Relaxed crystal structures

Y2PbTe (I41/amd), relaxed in r2SCAN+rVV10:
{"group": "I4_1/amd", "origin": 2, "cell": {"a": 6.205, "c": 12.471}, "sites": [["Y", "8e", 0, 0.25, 0.1207], ["Pb", "4a", 0, 0.75, 0.125], ["Te", "4b", 0, 0.25, 0.375]]}

Y2SiTe (R-3m), relaxed in r2SCAN+rVV10:
{"group": "R-3m", "cell": {"a": 4.216, "c": 21.255}, "sites": [["Y", "6c", 0, 0, 0.2604], ["Si", "3a", 0, 0, 0], ["Te", "3b", 0, 0, 0.5]]}

Y2PbTe (R-3m), relaxed in r2SCAN+rVV10:
{"group": "R-3m", "cell": {"a": 4.401, "c": 21.609}, "sites": [["Y", "6c", 0, 0, 0.2544], ["Pb", "3a", 0, 0, 0], ["Te", "3b", 0, 0, 0.5]]}
